Relaxed surfaces of RuZnMg3Ir6P6 (R-3m)

Miller indices refer to the conventional cell with roughly a = 11.0 Å, c = 6.8 Å. A slab's termination, or an adsorbate's site, needn't be the most stable one. Unless it was free, the lattice is the bulk crystal's, which may come from another functional.

A (01-12) slab with CO added as an adsorbate (1 C, 18 Ir, 9 Mg, 1 O, 18 P, 3 Ru and 3 Zn atoms), relaxed in RPBE with the first 33 atoms held:
53
Lattice="6.8784 0 0 0 11.2242 0 0 0 24.1966" pbc="T T F"
Mg 3.423 2.627 6.062
P 2.961 11.13 6.335
P 0.855 3.765 6.732
P 0.867 7.528 6.73
Ir 1.121 1.475 6.932
Zn 5.664 0.035 7.036
Ir 1.056 9.827 7.005
Ir 5.679 2.965 7.46
Mg 5.905 5.653 7.515
Ir 5.761 8.333 7.658
Ru 2.114 5.612 7.792
Ir 3.481 1.361 8.444
Ir 3.488 9.838 8.354
P 3.714 7.384 8.545
P 3.72 3.876 8.594
P 1.427 0.03 8.809
Mg 1.165 2.794 9.29
Mg 1.151 8.399 9.29
P 0.853 5.59 9.706
P 5.412 1.756 9.758
P 5.392 9.477 9.786
Ir 5.753 4.183 9.979
Ir 5.635 6.957 10.081
Ru 0 0.009 10.848
Ir 3.439 2.876 10.848
Zn 3.439 5.613 10.848
Ir 3.439 8.472 10.848
Mg 3.439 11.222 10.848
Ir 1.243 6.957 11.616
Ir 1.125 4.183 11.718
P 1.466 1.756 11.939
P 1.487 9.477 11.911
P 6.025 5.59 11.991
Mg 5.712 2.786 12.399
Mg 5.768 8.409 12.377
P 5.464 0.011 12.867
P 3.162 3.855 13.098
P 3.192 7.334 13.099
Ir 3.401 1.327 13.241
Ir 3.352 9.818 13.344
Ru 4.766 5.603 13.882
Ir 1.209 2.919 14.224
Mg 0.942 5.584 14.185
Ir 1.305 8.179 14.341
Zn 1.211 0.065 14.604
Ir 5.836 9.765 14.649
Ir 5.779 1.427 14.743
P 5.891 7.491 14.918
P 6.031 3.73 14.962
P 3.978 11.09 15.343
Mg 3.49 2.618 15.606
C 1.835 8.16 16.115
O 2.163 8.111 17.233

A (01-12) slab with CO added as an adsorbate (1 C, 18 Ir, 9 Mg, 1 O, 18 P, 3 Ru and 3 Zn atoms), relaxed in RPBE with the first 33 atoms held:
53
Lattice="6.8784 0 0 0 11.2242 0 0 0 24.1966" pbc="T T F"
Mg 3.423 2.627 6.062
P 2.961 11.13 6.335
P 0.855 3.765 6.732
P 0.867 7.528 6.73
Ir 1.121 1.475 6.932
Zn 5.664 0.035 7.036
Ir 1.056 9.827 7.005
Ir 5.679 2.965 7.46
Mg 5.905 5.653 7.515
Ir 5.761 8.333 7.658
Ru 2.114 5.612 7.792
Ir 3.481 1.361 8.444
Ir 3.488 9.838 8.354
P 3.714 7.384 8.545
P 3.72 3.876 8.594
P 1.427 0.03 8.809
Mg 1.165 2.794 9.29
Mg 1.151 8.399 9.29
P 0.853 5.59 9.706
P 5.412 1.756 9.758
P 5.392 9.477 9.786
Ir 5.753 4.183 9.979
Ir 5.635 6.957 10.081
Ru 0 0.009 10.848
Ir 3.439 2.876 10.848
Zn 3.439 5.613 10.848
Ir 3.439 8.472 10.848
Mg 3.439 11.222 10.848
Ir 1.243 6.957 11.616
Ir 1.125 4.183 11.718
P 1.466 1.756 11.939
P 1.487 9.477 11.911
P 6.025 5.59 11.991
Mg 5.716 2.767 12.415
Mg 5.727 8.428 12.408
P 5.441 0.029 12.901
P 3.137 3.834 13.103
P 3.138 7.408 13.167
Ir 3.406 1.362 13.258
Ir 3.383 9.837 13.354
Ir 1.089 8.335 14.022
Ru 4.651 5.598 14.134
Ir 1.155 2.873 14.167
Mg 0.948 5.631 14.155
Zn 1.189 0.028 14.674
Ir 5.799 9.833 14.724
Ir 5.691 1.457 14.826
P 6.095 3.694 15.04
P 6.05 7.562 15.045
P 3.866 11.102 15.39
Mg 3.34 2.549 15.725
C 3.825 5.237 15.741
O 3.359 4.658 16.683

A (01-12) slab (18 Ir, 9 Mg, 18 P, 3 Ru and 3 Zn atoms), relaxed in RPBE with the first 33 atoms held:
51
Lattice="6.8784 0 0 0 11.2242 0 0 0 24.1966" pbc="T T F"
Mg 3.423 2.627 6.062
P 2.961 11.13 6.335
P 0.855 3.765 6.732
P 0.867 7.528 6.73
Ir 1.121 1.475 6.932
Zn 5.664 0.035 7.036
Ir 1.056 9.827 7.005
Ir 5.679 2.965 7.46
Mg 5.905 5.653 7.515
Ir 5.761 8.333 7.658
Ru 2.114 5.612 7.792
Ir 3.481 1.361 8.444
Ir 3.488 9.838 8.354
P 3.714 7.384 8.545
P 3.72 3.876 8.594
P 1.427 0.03 8.809
Mg 1.165 2.794 9.29
Mg 1.151 8.399 9.29
P 0.853 5.59 9.706
P 5.412 1.756 9.758
P 5.392 9.477 9.786
Ir 5.753 4.183 9.979
Ir 5.635 6.957 10.081
Ru 0 0.009 10.848
Ir 3.439 2.876 10.848
Zn 3.439 5.613 10.848
Ir 3.439 8.472 10.848
Mg 3.439 11.222 10.848
Ir 1.243 6.957 11.616
Ir 1.125 4.183 11.718
P 1.466 1.756 11.939
P 1.487 9.477 11.911
P 6.025 5.59 11.991
Mg 5.711 2.798 12.409
Mg 5.733 8.41 12.403
P 5.452 0.031 12.89
P 3.158 3.877 13.101
P 3.163 7.384 13.154
Ir 3.392 1.359 13.257
Ir 3.39 9.837 13.345
Ru 4.761 5.612 13.902
Ir 1.113 8.33 14.039
Ir 1.2 2.967 14.239
Mg 0.971 5.655 14.181
Zn 1.217 0.035 14.661
Ir 5.821 9.827 14.694
Ir 5.76 1.474 14.762
P 6.023 3.767 14.97
P 6.006 7.527 14.962
P 3.919 11.131 15.365
Mg 3.463 2.64 15.632
